Relaxed structures: amorphous SiO2/HfO2 with an oxide layer of 75% La and 25% Sc

Each slab has the added oxide between SiO2 below and HfO2 above. Learned potentials melted, quenched and relaxed it. DFT then relaxed only its middle, for up to 12 steps.

A slab (Hf24La6O108Sc2Si24), relaxed in r2SCAN:
164
Lattice="10.5 0 0 0 10.5 0 0 0 29" pbc="T T F"
O 8.869 8.301 5.141
O 10.175 5.834 5.262
O 0.759 0.532 5.399
O 0.396 3.266 5.444
O 6.502 7.397 5.388
O 6.655 10.052 5.391
O 6.299 2.237 5.527
O 8.28 4 5.543
O 0.887 8.255 5.703
Si 10.03 7.358 5.829
Si 7.415 8.677 5.785
Si 9.808 4.388 5.937
O 5.803 4.938 5.94
Si 6.811 3.659 6.134
Si 0.844 1.93 6.249
Si 6.358 0.833 6.372
Si 0.954 9.727 6.384
Si 6.037 6.415 6.583
O 2.39 1.992 6.812
O 4.859 0.7 7.088
O 2.43 9.941 7.052
O 4.779 7.23 7.225
O 7.738 0.859 7.271
O 10.222 1.77 7.449
O 9.678 7.114 7.392
O 7.6 8.695 7.428
O 10.159 9.803 7.406
Si 3.263 0.778 7.523
O 9.866 4.404 7.552
O 6.827 3.411 7.731
O 7.197 6.24 7.742
Si 9.21 0.554 7.918
Si 8.287 7.394 8.16
O 2.878 5.903 8.293
O 4.265 3.652 8.55
Si 3.914 7.117 8.568
O 1.562 3.789 8.947
Si 5.818 3.367 9.002
Si 10.497 4.257 9.024
O 3.256 0.765 9.105
Si 2.989 4.483 9.086
O 3.063 8.285 9.315
O 9.17 0.609 9.535
O 5.849 1.942 9.724
O 8.595 7.562 9.721
O 10.438 5.668 9.787
O 4.99 6.796 9.811
O 9.71 3.162 9.902
O 6.121 4.525 10.114
O 1.098 1.377 10.345
O 0.651 8.105 10.407
Si 10.009 1.67 10.457
Si 9.946 7.014 10.527
Si 2.585 0.84 10.558
O 3.468 4.798 10.62
Si 2.216 8.318 10.749
Si 4.961 5.446 10.776
Si 5.36 1.553 11.246
O 2.467 9.864 11.289
O 5.723 0.009 11.438
O 3.686 1.655 11.42
O 2.784 7.347 11.901
La 5.585 8.447 11.925
O 9.587 1.571 11.996
O 9.504 6.784 12.025
O 5.984 2.569 12.283
O 5.218 5.883 12.299
O 1.482 2.174 13.145
Si 10.404 2.028 13.355
O 6.946 8.301 13.809
O 4.129 8.658 13.831
O 9.557 3.347 13.91
La 5.342 3.892 13.911
Hf 3.315 6.616 13.877
La 8.651 6.798 14.041
La 2.543 0.418 14.216
O 3.223 4.692 14.3
O 10.326 0.8 14.413
O 4.388 1.626 14.952
O 7.583 4.832 14.98
O 7.436 2.206 15.124
Si 8.482 3.459 15.139
O 5.045 6.43 15.085
O 2.022 6.904 15.322
O 9.815 8.238 15.291
Hf 5.51 8.446 15.359
La 8.858 10.443 15.851
O 6.485 10.214 15.951
O 1.872 9.704 16.122
Hf 5.796 1.706 16.296
O 9.298 3.461 16.509
O 5.375 3.709 16.467
Hf 0.86 8.049 16.521
O 4.314 9.264 16.744
La 2.987 4.58 16.808
Sc 6.289 5.654 16.871
O 6.499 7.732 17.018
O 0.41 6.323 17.683
O 9.992 9.442 17.662
O 7.547 0.925 17.801
O 1.665 1.139 17.795
O 4.503 5.906 17.837
O 4.747 0.927 17.921
O 1.197 3.838 18.044
O 8.039 5.583 17.951
Hf 2.916 10.046 17.999
Hf 9.798 4.499 18.142
Hf 6.131 9.655 18.118
O 1.922 8.331 18.474
O 7.807 8.834 19.011
Si 9.354 9.398 19.136
O 4.655 8.789 19.193
Hf 1.419 2.222 19.344
O 9.685 2.856 19.341
O 3.207 3.162 19.337
O 6.383 3.023 19.472
Hf 7.937 1.812 19.573
Sc 8.108 6.809 19.6
Hf 0.99 6.904 19.584
Hf 4.525 6.87 19.573
Hf 4.715 1.976 19.697
O 9.528 0.276 19.965
O 2.877 0.566 19.98
O 9.851 5.597 20.013
O 9.951 8.161 19.965
O 6.298 0.421 20.054
O 2.75 5.999 20.057
O 6.28 6.088 20.055
O 1.044 1.678 21.701
O 4.548 1.674 21.7
O 8.052 1.677 21.704
O 1.048 6.929 21.713
O 4.55 6.924 21.709
O 8.055 6.926 21.709
O 1.051 4.402 21.909
O 4.547 4.397 21.898
O 8.053 4.4 21.904
O 1.052 9.649 21.901
O 4.553 9.647 21.895
O 8.056 9.649 21.898
Hf 2.802 0.264 22.18
Hf 6.304 0.265 22.184
Hf 9.803 0.268 22.187
Hf 2.801 5.516 22.196
Hf 6.3 5.515 22.19
Hf 9.802 5.518 22.197
Hf 1.049 2.926 23.291
Hf 4.548 2.926 23.286
Hf 8.05 2.929 23.291
Hf 1.053 8.182 23.296
Hf 4.554 8.18 23.29
Hf 8.055 8.181 23.291
O 2.798 1.633 23.651
O 6.299 1.633 23.657
O 9.8 1.636 23.661
O 2.802 4.075 23.723
O 6.297 4.075 23.713
O 9.799 4.077 23.723
O 2.802 6.887 23.667
O 6.305 6.885 23.661
O 9.802 6.888 23.671
O 2.805 9.33 23.714
O 6.303 9.327 23.712
O 9.803 9.332 23.718

A slab (Hf24La6O108Sc2Si24), relaxed in r2SCAN:
164
Lattice="10.5 0 0 0 10.5 0 0 0 29" pbc="T T F"
O 4.819 0.511 5.107
O 2.461 5.691 5.271
O 5.513 8.206 5.259
O 10.147 10.12 5.347
O 2.208 0.648 5.435
O 5.112 5.533 5.448
O 7.657 6.452 5.412
O 1.726 8.403 5.374
O 7.354 10.024 5.375
O 3.628 3.132 5.461
O 10.402 6.494 5.641
Si 5.764 9.775 5.703
Si 3.611 1.467 5.784
Si 3.704 4.766 5.874
Si 6.106 6.777 5.851
Si 1.471 6.856 5.909
Si 1.202 9.896 5.854
Si 8.765 9.824 6.192
Si 8.962 6.721 6.383
O 8.879 8.307 6.788
O 5.441 9.821 7.31
O 8.666 0.412 7.382
O 3.866 1.414 7.384
O 8.414 3.063 7.529
O 3.632 4.993 7.494
O 1.766 6.825 7.518
O 6.324 6.992 7.457
O 1.096 9.805 7.458
O 8.94 5.704 7.663
Si 5.03 0.634 8.201
Si 7.987 1.631 8.178
O 6.371 1.542 8.251
Si 3.048 6.274 8.339
Si 8.961 4.293 8.459
O 4.09 7.516 8.537
O 0.04 3.918 8.82
Si 5.649 7.249 8.892
Si 0.888 10.177 9.011
O 0.787 1.313 9.056
O 8.773 1.832 9.624
O 4.692 0.406 9.738
Si 10.377 2.449 9.737
O 5.962 5.887 9.745
O 2.327 9.832 9.732
O 2.433 5.888 9.758
O 8.209 4.524 9.877
O 6.152 8.445 9.873
O 10.419 9.304 9.913
Si 7.253 5.566 10.69
Si 3.486 10.409 10.665
O 7.976 7.02 11.003
O 2.978 3.777 11.128
O 10.489 2.596 11.328
Si 2.667 5.36 11.254
Si 6.87 8.191 11.319
O 2.928 1.212 11.513
O 3.796 9.258 11.709
O 3.997 6.09 11.799
La 1.094 8.489 11.798
O 7.437 9.619 11.826
Si 3.534 2.615 12.083
O 6.999 4.815 12.059
O 1.423 5.836 12.152
O 5.102 2.542 12.433
La 8.251 2.99 12.371
O 5.954 7.575 12.548
O 9.951 10.175 12.655
Si 4.813 6.501 13.119
Si 8.423 10.019 13.087
La 0.741 1.528 13.548
O 2.899 2.831 13.605
O 7.942 0.906 13.788
O 2.1 10.022 13.754
O 9.986 3.449 13.853
O 0.572 7.828 13.928
La 4.384 9.795 13.904
O 5.106 5.191 14.036
O 3.935 7.419 14.122
O 8.11 8.784 14.104
La 0.581 5.523 14.34
Hf 4.888 3.208 14.449
O 8.803 6.103 14.608
O 6.942 3.321 14.873
Si 8.1 7.491 15.025
O 5.32 1.233 15.061
Hf 1.446 8.974 15.391
O 6.655 7.003 15.522
Sc 7.11 1.484 15.719
O 0.364 0.169 15.796
Sc 7.615 4.911 15.865
O 3.378 9.069 15.954
O 4.174 3.701 16.248
O 1.136 7.047 16.301
O 8.877 7.986 16.426
La 4.452 7.086 16.483
O 8.293 0.075 16.721
O 9.155 4.047 16.698
Si 8.146 9.118 17.395
O 6.462 5.219 17.644
Hf 10.358 0.322 17.734
O 6.385 2.314 17.693
O 6.593 8.814 17.728
O 1.185 9.152 17.786
O 1.051 2.04 17.892
Hf 4.961 3.853 18.013
Hf 0.084 7.244 17.983
O 0.843 5.251 18.108
Hf 10.09 3.573 18.337
O 3.807 5.653 18.282
O 9.116 1.666 18.644
O 9.267 9.129 18.562
O 8.921 6.396 18.677
O 3.938 8.303 18.771
O 3.442 3.417 19.298
Hf 5.62 9.038 19.43
O 3.507 0.295 19.451
Hf 2.255 1.847 19.538
Hf 7.345 2.106 19.456
Hf 2.288 5.242 19.456
Hf 7.387 5.55 19.462
Hf 2.288 9.172 19.472
O 8.574 3.871 19.61
O 1.29 7.242 19.768
O 0.903 0.237 19.915
O 6.324 0.351 19.973
O 0.992 3.634 20.033
O 6.098 3.777 19.951
O 6.223 7.224 20.023
O 2.19 1.996 21.616
O 7.443 1.997 21.634
O 2.186 5.495 21.615
O 7.438 5.5 21.633
O 2.192 9.01 21.617
O 7.447 9.007 21.634
O 4.917 1.999 21.826
O 10.161 1.997 21.82
O 4.912 5.501 21.82
O 10.158 5.496 21.816
O 4.918 9.002 21.825
O 10.163 8.998 21.821
Hf 0.778 0.249 22.102
Hf 6.032 0.25 22.119
Hf 0.774 3.747 22.099
Hf 6.028 3.749 22.116
Hf 0.773 7.247 22.098
Hf 6.027 7.25 22.116
Hf 3.437 1.998 23.206
Hf 8.695 1.994 23.216
Hf 3.436 5.498 23.204
Hf 8.692 5.495 23.215
Hf 3.44 9.002 23.204
Hf 8.697 8.997 23.217
O 4.587 0.249 23.639
O 7.401 0.249 23.595
O 9.844 0.246 23.637
O 2.147 0.254 23.577
O 2.143 3.75 23.573
O 7.397 3.748 23.59
O 9.84 3.746 23.634
O 4.583 3.751 23.634
O 4.582 7.249 23.635
O 7.397 7.249 23.59
O 9.84 7.243 23.632
O 2.144 7.251 23.567

A slab (Hf24La6O108Sc2Si24), relaxed in r2SCAN:
164
Lattice="10.5 0 0 0 10.5 0 0 0 29" pbc="T T F"
O 3.032 5.545 5.024
O 3.666 2.724 5.1
O 1.016 7.548 5.058
O 10.329 9.98 5.249
O 8.821 7.913 5.325
O 6.169 8.656 5.449
O 4.324 0.111 5.485
O 1.853 0.997 5.631
O 9.912 2.078 5.745
O 6.963 6.157 5.688
Si 2.386 6.914 5.705
O 3.54 8.05 5.686
Si 10.304 8.427 5.727
Si 3.625 4.202 5.79
Si 3.38 1.358 5.952
Si 7.364 7.682 5.992
Si 4.714 9.126 6.03
Si 0.332 0.782 6.067
O 7.902 3.769 6.177
O 5.187 4.408 6.157
O 10.488 4.592 6.469
Si 6.7 4.818 6.534
Si 9.413 3.357 6.612
O 2.556 3.998 7.013
O 1.871 6.428 7.189
Si 1.29 4.928 7.425
O 10.494 8.426 7.357
O 3.558 1.579 7.559
O 7.48 7.823 7.592
O 4.841 9.188 7.631
O 0.295 0.471 7.671
O 6.757 5.049 8.146
O 9.469 2.91 8.173
Si 10.331 9.633 8.446
O 8.711 9.89 8.464
O 4.723 3.605 8.773
Si 7.728 8.708 8.877
Si 3.768 2.26 9.027
O 0.97 4.82 8.978
Si 4.934 8.785 9.186
Si 6.172 4.129 9.335
O 5.382 7.228 9.478
O 2.284 2.636 9.628
O 6.429 9.477 9.578
Si 8.964 2.668 9.691
O 7.388 3.114 9.769
O 8.523 7.666 9.839
O 4.599 1.346 10.056
O 3.735 9.179 10.124
O 0.174 9.71 10.052
Si 1.228 3.764 10.186
O 8.809 1.176 10.337
O 10.209 3.253 10.562
O 5.957 5.009 10.678
Si 5.713 6.579 10.936
Si 9.621 10.498 11.09
Sc 5.898 0.552 11.282
Si 8.431 7.843 11.444
O 1.862 4.475 11.456
O 8.404 9.513 11.62
O 6.934 7.276 11.779
O 4.433 6.717 11.887
La 3.224 8.782 12.344
O 10.405 0.556 12.367
O 9.568 7.275 12.352
Sc 3.205 5.288 12.555
O 5.377 9.637 12.584
O 5.897 1.895 12.678
O 2.284 6.759 13.387
O 3.983 3.678 13.529
O 6.635 4.168 13.635
O 1.399 9.395 13.681
Si 5.477 2.993 13.764
Si 0.269 0.024 13.888
O 9.305 5.094 14.333
La 0.269 7.27 14.277
La 6.604 8.889 14.441
Si 7.678 5.087 14.46
O 9.497 9.752 14.617
O 7.105 6.57 14.659
O 0.673 1.274 14.826
O 5.295 2.417 15.286
La 2.376 3.033 15.375
O 4.297 9.914 15.44
O 6.974 0.214 15.904
O 1.117 5.159 15.871
O 7.671 4.399 15.992
O 5.326 7.737 16.25
O 3.704 4.902 16.36
Hf 9.65 4.886 16.422
La 9.145 0.744 16.476
O 2.705 7.849 16.468
Si 4.071 8.718 16.552
Hf 5.213 0.876 16.654
O 9.787 6.975 16.661
O 10.236 2.944 16.885
La 5.842 5.544 16.886
O 3.33 1.866 17.091
Hf 2.385 6.043 17.229
O 4.347 9.552 17.932
O 8.745 9.601 18.148
Hf 10.135 8.085 18.318
O 1.066 9.523 18.291
O 9.022 4.699 18.371
O 5.854 1.005 18.548
O 1.713 4.154 18.475
O 4.939 3.79 18.613
O 1.051 6.688 18.794
Hf 3.248 2.701 18.898
Hf 10.283 3.025 18.91
O 3.513 6.128 19.085
O 6.528 6.184 19.117
O 8.913 1.632 19.184
O 1.259 1.766 19.347
O 9.063 7.306 19.787
Hf 4.955 10.223 19.813
O 3.53 1.131 20.046
Hf 8.302 5.544 20.028
Hf 1.681 10.367 19.961
Hf 8.516 10.37 19.98
Hf 5.108 5.107 20.055
Hf 1.737 5.415 20.12
O 10.367 4.362 20.522
O 3.259 9.192 20.549
O 6.759 9.543 20.524
O 3.25 4.07 20.623
O 10.298 9.626 20.563
O 6.843 4.188 20.66
O 1.541 0.124 22.215
O 5.048 0.126 22.21
O 8.551 0.12 22.219
O 1.538 5.371 22.215
O 5.047 5.37 22.211
O 8.543 5.37 22.215
O 1.542 2.846 22.404
O 5.045 2.849 22.404
O 8.542 2.842 22.404
O 1.546 8.099 22.407
O 5.05 8.101 22.395
O 8.552 8.095 22.407
Hf 3.292 3.967 22.697
Hf 6.796 3.967 22.698
Hf 10.291 3.965 22.697
Hf 3.299 9.218 22.693
Hf 6.802 9.218 22.693
Hf 10.299 9.219 22.704
Hf 1.544 1.382 23.796
Hf 5.046 1.383 23.794
Hf 8.544 1.382 23.8
Hf 1.543 6.633 23.796
Hf 5.046 6.635 23.788
Hf 8.545 6.63 23.797
O 3.3 0.094 24.161
O 6.796 0.095 24.163
O 10.299 0.093 24.176
O 3.293 2.535 24.224
O 6.794 2.536 24.228
O 10.292 2.534 24.224
O 3.293 5.346 24.161
O 6.796 5.345 24.167
O 10.293 5.341 24.167
O 3.299 7.785 24.218
O 6.794 7.786 24.219
O 10.296 7.783 24.232

A slab (Hf24La6O108Sc2Si24), relaxed in r2SCAN:
164
Lattice="10.5 0 0 0 10.5 0 0 0 29" pbc="T T F"
O 9.397 2.346 5.045
O 0.727 4.237 5.078
O 8.346 4.826 5.052
Si 9.644 3.925 5.447
O 1.41 1.772 5.515
O 10.32 10.194 5.536
O 3.377 3.662 5.722
O 6.551 6.678 5.658
Si 10.37 1.303 5.831
Si 1.814 3.294 5.925
O 2.364 9.515 6.04
Si 7.235 5.285 6.168
O 6.019 4.172 6.313
O 4.699 8.564 6.264
Si 0.819 9.331 6.49
O 4.219 6.012 6.583
Si 4.443 4.417 6.706
Si 5.361 7.169 6.65
O 0.429 7.787 6.819
O 9.6 4.135 7.034
Si 3.451 9.07 7.168
O 9.992 1.498 7.412
O 1.483 3.366 7.523
O 7.773 5.666 7.678
O 2.749 7.837 8.006
O 0.869 9.965 7.991
O 4.112 3.984 8.231
Si 0.24 4.218 8.152
Si 1.226 7.245 8.167
O 5.928 7.349 8.178
O 4.053 10.207 8.171
O 0.948 5.666 8.264
Si 10.428 0.563 8.666
Si 7.27 6.663 8.854
O 9.022 0.033 9.228
O 6.194 0.269 9.284
O 9.843 3.963 9.511
O 0.624 7.759 9.557
O 8.066 7.9 9.559
O 0.905 1.349 9.685
Si 4.656 10.399 9.663
Si 4.04 4.15 9.856
Si 7.646 0.419 9.99
O 7.465 5.501 9.979
O 7.677 2.009 10.223
O 3.594 0.957 10.319
O 2.743 3.276 10.37
Si 8.838 4.798 10.531
O 3.733 5.633 10.467
Si 2.183 1.739 10.579
O 5.423 3.576 10.571
O 4.8 9.252 10.787
Si 0.295 7.199 11.035
Si 8.263 8.353 11.141
Si 6.808 2.908 11.249
O 9.858 5.872 11.152
O 7.691 9.893 11.268
O 9.83 8.378 11.595
O 8.046 3.944 11.706
O 1.668 6.863 11.767
Si 3.172 6.242 11.928
O 1.745 1.666 12.126
O 7.451 7.329 12.08
O 4.053 7.503 12.426
Si 4.624 9.021 12.408
O 6.289 2.083 12.495
O 9.66 1.103 12.846
La 3.977 2.804 13.01
O 3.212 5.103 13.044
O 3.881 10.258 13.106
O 5.988 8.959 13.331
Si 0.664 1.149 13.377
Si 7.048 7.714 13.662
O 1.288 10.248 13.899
La 7.798 0.385 14
O 8.33 8.406 14.318
La 7.611 4.395 14.434
O 6.322 6.476 14.362
O 0.854 2.354 14.483
O 5.262 3.864 14.486
O 3.503 2.042 15.106
Hf 3.338 10.088 15.122
O 7.172 2.264 15.314
O 2.956 8.189 15.264
La 3.951 5.879 15.458
La 0.184 8.844 15.56
O 9.3 0.046 15.665
O 8.735 5.295 16.036
O 5.041 0.256 16.093
Hf 5.348 2.476 16.131
Hf 1.806 2.477 16.209
O 1.871 0.274 16.303
O 2.1 4.442 16.465
O 5.075 4.301 16.953
La 8.738 0.472 17.828
O 0.542 1.899 17.825
O 0.045 6.987 17.787
O 3.469 1.786 17.863
O 6.45 1.815 17.873
Hf 8.78 5.777 17.939
O 0.189 9.567 17.914
O 3.59 6.511 17.99
O 7.023 6.909 17.99
O 3.491 9.455 18.007
O 6.902 9.598 17.953
Sc 1.607 5.564 18.246
Hf 5.216 0.06 18.256
Hf 1.85 0.116 18.389
Sc 5.565 5.517 18.504
O 10.224 4.501 18.6
O 7.448 4.414 18.669
O 2.032 3.99 19.47
Hf 3.532 7.95 19.527
Hf 7.078 8.217 19.547
Hf 10.497 8.16 19.546
Hf 3.575 2.784 19.637
Hf 6.849 2.819 19.591
Hf 0.231 2.905 19.57
O 8.809 9.327 19.702
O 8.807 1.987 19.814
O 5.144 3.969 19.767
O 5.235 9.187 19.786
O 1.796 9.203 19.854
O 5.214 1.367 20.019
O 1.818 1.451 20.038
O 1.736 6.703 19.984
O 8.833 6.764 19.967
O 5.282 6.737 20.086
O 0.025 2.624 21.681
O 3.531 2.621 21.679
O 7.031 2.622 21.68
O 0.024 7.876 21.693
O 3.531 7.872 21.691
O 7.032 7.874 21.692
O 0.032 0.096 21.88
O 3.533 0.094 21.877
O 7.034 0.094 21.88
O 0.034 5.349 21.887
O 3.533 5.347 21.883
O 7.035 5.347 21.884
Hf 1.783 1.21 22.162
Hf 5.285 1.209 22.162
Hf 8.782 1.212 22.165
Hf 1.783 6.462 22.176
Hf 5.285 6.461 22.176
Hf 8.783 6.465 22.18
Hf 0.033 3.873 23.268
Hf 3.533 3.872 23.265
Hf 7.034 3.871 23.267
Hf 0.032 9.129 23.275
Hf 3.533 9.127 23.271
Hf 7.033 9.127 23.274
O 1.782 2.579 23.633
O 5.283 2.578 23.634
O 8.781 2.579 23.64
O 1.78 7.833 23.646
O 5.282 7.832 23.648
O 1.787 5.019 23.699
O 5.283 5.018 23.698
O 8.785 5.02 23.7
O 8.78 7.833 23.654
O 1.784 10.274 23.693
O 5.282 10.274 23.694
O 8.783 10.276 23.696

A slab (Hf24La6O108Sc2Si24), relaxed in r2SCAN:
164
Lattice="10.5 0 0 0 10.5 0 0 0 29" pbc="T T F"
O 9.19 0.723 5.085
O 6.332 1.3 5.064
O 3.861 0.31 5.228
O 1.359 10.039 5.311
O 3.289 8.157 5.491
O 3.444 5.372 5.644
Si 7.74 1.018 5.839
Si 4.929 1.329 5.918
Si 2.856 9.693 5.874
Si 10.483 0.13 5.956
O 4.402 2.863 5.998
Si 3.821 6.833 6.27
O 5.456 6.79 6.288
O 1.947 3.514 6.643
Si 3.469 4.04 6.594
O 7.414 4.981 6.557
O 7.447 10.14 6.621
O 8.003 7.577 6.654
O 0.426 1.409 6.826
O 7.867 2.301 6.825
O 9.841 3.925 6.792
O 9.927 9.384 6.83
Si 6.879 6.454 6.982
Si 0.567 2.962 7.218
Si 8.284 3.799 7.253
Si 8.409 9.022 7.259
O 5.157 0.792 7.452
O 3.045 9.826 7.504
O 3.082 6.84 7.749
O 3.98 4.497 8.099
O 5.314 8.679 8.272
Si 4.472 10.071 8.277
O 6.716 6.516 8.601
O 0.556 2.949 8.836
O 8.104 3.951 8.845
Si 3.458 5.819 8.903
O 8.279 9.181 8.851
Si 5.724 7.547 9.369
O 2.163 5.525 9.779
O 4.506 6.613 9.846
O 4.291 10.484 9.839
Si 7.221 3.471 10.101
O 7.232 1.856 10.282
Si 0.767 2.498 10.39
O 5.739 4.034 10.364
Si 8.04 8.726 10.395
O 6.437 8.409 10.517
O 1.333 0.971 10.567
O 8.745 7.406 10.913
O 9.857 2.428 11.167
O 1.586 3.595 11.304
Si 2.252 5.086 11.329
O 8.218 10.079 11.324
O 8.039 4.118 11.379
Si 4.451 10.212 11.439
Si 7.308 0.891 11.594
Si 5.379 4.733 11.826
O 3.766 4.937 11.838
Si 1.628 0.15 11.963
O 5.8 0.474 12.033
O 6.266 6.064 12.044
O 4.299 8.735 11.972
O 1.28 9.053 11.996
O 3.227 0.495 12.239
O 1.542 6.213 12.226
Si 8.96 3.099 12.313
Sc 8.391 6.05 12.354
O 8.01 1.813 12.803
Si 1.088 7.66 12.94
O 5.664 3.718 13.07
O 10.001 7.336 13.149
O 0.882 0.952 13.151
O 9.493 4.202 13.327
La 5.314 7.773 13.735
O 7.673 6.521 14.232
O 1.847 7.83 14.33
Sc 8.817 8.358 14.443
O 7.07 9.369 14.602
Si 0.483 0.665 14.727
O 4.41 5.984 14.681
O 9.836 10.035 14.742
La 3.962 0.895 14.905
O 3.208 3.171 14.947
Hf 4.95 4.165 14.866
La 0.931 4.084 15.011
O 10.228 2.001 15.232
O 1.846 0.278 15.486
La 7.892 0.871 15.492
O 5.79 2.178 15.791
O 4.374 9.303 15.792
Hf 8.06 5.765 16.083
O 9.231 7.536 16.12
O 6.383 4.629 16.268
O 9.324 4.331 16.438
La 2.132 8.509 16.617
O 1.587 4.458 17.029
La 5.779 8.425 17.473
O 7.825 9.74 17.571
O 0.283 9.832 17.599
O 7.778 1.832 17.685
O 4.023 1.771 17.752
Hf 5.891 2.974 17.778
O 7.629 6.824 17.786
O 3.879 7.185 17.785
O 0.563 7.178 17.876
O 0.639 2.153 18.09
Hf 9.423 8.445 18.066
Hf 9.337 3.169 18.214
Hf 2.53 3.239 18.26
O 4.422 4.298 18.289
O 7.348 4.107 18.69
O 2.501 10.012 18.981
O 5.747 9.94 19.23
Hf 0.677 0.464 19.268
Hf 7.648 0.478 19.332
Hf 4.081 0.603 19.448
O 9.668 4.73 19.365
Hf 0.749 6.032 19.445
Hf 3.961 6.033 19.363
Hf 7.742 5.828 19.518
O 2.275 4.691 19.606
O 5.898 1.962 19.722
O 9.359 9.883 19.657
O 5.873 6.776 19.811
O 2.426 1.924 19.923
O 9.226 1.92 19.86
O 9.328 7.207 19.858
O 2.368 7.198 19.984
O 0.611 0.744 21.538
O 4.108 0.745 21.539
O 7.61 0.744 21.539
O 0.612 5.995 21.542
O 4.109 5.994 21.543
O 7.607 5.996 21.543
O 0.609 3.266 21.73
O 4.109 3.267 21.735
O 7.61 3.267 21.733
O 0.609 8.516 21.733
O 4.112 8.519 21.732
O 7.608 8.516 21.736
Hf 2.358 2.148 22.023
Hf 5.859 2.149 22.023
Hf 9.359 2.148 22.023
Hf 2.36 7.399 22.026
Hf 5.858 7.397 22.029
Hf 9.359 7.398 22.027
Hf 0.61 4.732 23.121
Hf 4.109 4.732 23.124
Hf 7.609 4.732 23.122
Hf 0.61 9.983 23.119
Hf 4.111 9.983 23.121
Hf 7.61 9.982 23.122
O 2.358 0.772 23.496
O 5.86 0.767 23.491
O 9.359 0.768 23.492
O 2.357 3.581 23.55
O 2.359 6.023 23.498
O 5.856 6.018 23.498
O 9.36 6.019 23.496
O 2.361 8.833 23.549
O 5.86 3.577 23.552
O 9.36 3.579 23.55
O 5.859 8.826 23.557
O 9.36 8.829 23.554

A slab (Hf24La6O108Sc2Si24), relaxed in r2SCAN:
164
Lattice="10.5 0 0 0 10.5 0 0 0 29" pbc="T T F"
O 3.067 4.83 5.155
O 4.667 7.1 5.223
O 5.625 4.54 5.275
O 2.52 8.545 5.35
O 5.421 1.825 5.536
O 1.335 2.779 5.565
O 0.708 10.421 5.608
Si 4.436 5.567 5.669
O 0.04 7.7 5.685
O 4.965 9.688 5.668
O 9.241 5.176 5.796
O 7.597 3.036 6.034
Si 4.02 8.399 5.96
O 3.071 0.876 6.056
Si 5.995 3.208 6.14
Si 1.106 8.886 6.068
Si 1.522 1.25 6.17
Si 2.011 4.146 6.197
Si 4.64 0.647 6.302
Si 10.241 6.297 6.463
O 1.077 5.396 6.651
Si 8.636 4.002 6.765
O 4.352 5.691 7.29
O 9.753 3.099 7.506
O 2.792 3.655 7.55
O 3.855 8.33 7.589
O 1.115 1.322 7.715
O 5.402 3.393 7.664
O 1.316 8.785 7.694
O 5.012 0.699 7.886
O 7.817 4.798 7.921
O 9.558 6.74 7.882
Si 4.153 4.334 8.149
Si 10.461 2.067 8.524
Si 2.661 8.774 8.612
Si 8.626 5.834 8.851
O 9.306 1.054 9.05
O 2.859 10.326 9.086
Si 4.396 0.267 9.347
O 3.847 4.637 9.668
O 0.786 2.61 9.806
O 7.933 6.981 9.779
O 7.666 9.63 9.802
O 9.534 4.923 9.871
O 2.827 7.861 9.937
O 7.011 1.828 10.045
Si 8.123 0.664 10.074
O 4.969 9.408 10.101
O 4.497 1.59 10.309
Si 8.086 8.321 10.713
O 5.064 6.699 10.829
Si 4.179 8.145 10.853
Si 5.783 2.323 11.002
O 5.857 4.003 11.034
Si 4.662 5.133 10.959
O 9.671 8.766 11.208
Si 0.82 2.212 11.372
Si 10.075 4.732 11.383
O 8.65 0.667 11.62
O 1.129 5.194 11.566
O 0.696 0.618 11.666
O 10.028 3.126 11.897
Si 9.89 10.195 12.015
O 2.135 2.834 12.088
O 7.37 8.089 12.125
O 3.71 4.986 12.261
O 9.107 5.401 12.45
O 3.923 8.45 12.382
O 5.977 1.958 12.543
Si 2.197 4.423 12.551
La 7.804 3.582 13.525
O 9.813 9.844 13.569
La 9.136 7.312 13.845
La 5.584 7.646 13.795
O 1.896 4.59 14.1
O 7.157 5.844 14.218
Sc 5.381 1.677 14.513
O 5.515 3.772 14.758
O 7.474 8.374 14.939
O 5.209 9.973 14.973
O 7.155 1.442 15.154
Si 10.337 9.928 15.181
O 1.037 0.487 15.257
O 0.306 8.385 15.351
O 8.27 3.995 15.7
La 3.348 4.344 15.833
La 2.988 10.13 15.902
O 4.044 1.861 16
Hf 6.556 5.034 16.02
O 4.872 6.349 15.955
Hf 7.037 9.984 15.986
O 9.02 10.396 15.995
La 8.506 2.197 17.293
O 6.002 3.602 17.504
O 6.336 0.727 17.722
O 2.923 8.472 17.656
O 6.967 8.751 17.66
O 10.487 3.408 17.787
O 2.883 5.892 17.849
O 2.975 3.251 17.938
O 6.769 6.068 17.863
O 2.991 0.67 18.043
O 10.331 0.799 18.032
O 10.021 6.077 17.994
Sc 4.638 7.135 18.007
O 10.041 8.536 18.055
Hf 4.732 2.02 18.155
Hf 1.223 7.323 18.312
Hf 8.38 7.373 18.443
Hf 1.323 2.06 18.498
O 8.234 3.59 19.247
O 4.876 8.718 19.349
Hf 6.516 4.629 19.423
Hf 10.037 4.603 19.406
Hf 6.609 9.972 19.428
Hf 3.047 4.638 19.513
Hf 3.131 9.764 19.512
Hf 10.024 9.984 19.502
O 4.81 3.423 19.696
O 1.385 8.712 19.737
O 8.279 0.713 19.846
O 4.766 5.988 19.771
O 4.829 0.742 19.885
O 1.313 3.487 19.927
O 1.323 6.031 19.903
O 8.251 8.711 19.88
O 1.341 0.721 20.029
O 8.283 6.004 19.967
O 3.056 4.85 21.593
O 6.555 4.851 21.591
O 10.059 4.852 21.592
O 3.056 10.1 21.591
O 6.557 10.101 21.588
O 10.057 10.102 21.59
O 3.058 2.128 21.785
O 6.557 2.128 21.784
O 10.059 2.129 21.785
O 3.057 7.377 21.788
O 6.558 7.377 21.784
O 10.058 7.378 21.785
Hf 1.307 1.015 22.075
Hf 4.807 1.015 22.074
Hf 8.308 1.016 22.073
Hf 1.307 6.264 22.077
Hf 4.807 6.264 22.076
Hf 8.308 6.265 22.076
Hf 3.058 3.6 23.176
Hf 6.558 3.6 23.175
Hf 10.058 3.6 23.174
Hf 3.059 8.85 23.175
Hf 6.558 8.851 23.172
Hf 10.058 8.852 23.175
O 8.307 4.894 23.548
O 1.305 10.145 23.548
O 4.808 10.146 23.548
O 8.306 10.145 23.546
O 1.308 2.453 23.599
O 4.808 2.454 23.599
O 8.307 2.453 23.598
O 1.305 4.895 23.551
O 4.807 4.896 23.55
O 1.307 7.704 23.601
O 4.809 7.705 23.598
O 8.308 7.703 23.6
